Relaxed crystal structures

InI (Fm-3m), relaxed in HSE06:
{"group": "Fm-3m", "cell": {"a": 7.042}, "sites": [["In", "4a", 0, 0, 0], ["I", "4b", 0.5, 0.5, 0.5]]}

InBr (Fm-3m), relaxed in HSE06:
{"group": "Fm-3m", "cell": {"a": 6.707}, "sites": [["In", "4a", 0, 0, 0], ["Br", "4b", 0.5, 0.5, 0.5]]}

InAt (Fm-3m), relaxed in HSE06:
{"group": "Fm-3m", "cell": {"a": 7.128}, "sites": [["In", "4a", 0, 0, 0], ["At", "4b", 0.5, 0.5, 0.5]]}

TlAt (Fm-3m), relaxed in HSE06:
{"group": "Fm-3m", "cell": {"a": 7.21}, "sites": [["Tl", "4a", 0, 0, 0], ["At", "4b", 0.5, 0.5, 0.5]]}

CaPo (P63/mmc), relaxed in HSE06:
{"group": "P6_3/mmc", "cell": {"a": 4.596, "c": 15.358}, "sites": [["Ca", "4f", "1/3", "2/3", 0.1231], ["Po", "2a", 0, 0, 0], ["Po", "2d", "1/3", "2/3", 0.75]]}

CaPo (P63/mmc), relaxed in HSE06:
{"group": "P6_3/mmc", "cell": {"a": 5.537, "c": 6.482}, "sites": [["Ca", "2c", "1/3", "2/3", 0.25], ["Po", "2d", "1/3", "2/3", 0.75]]}
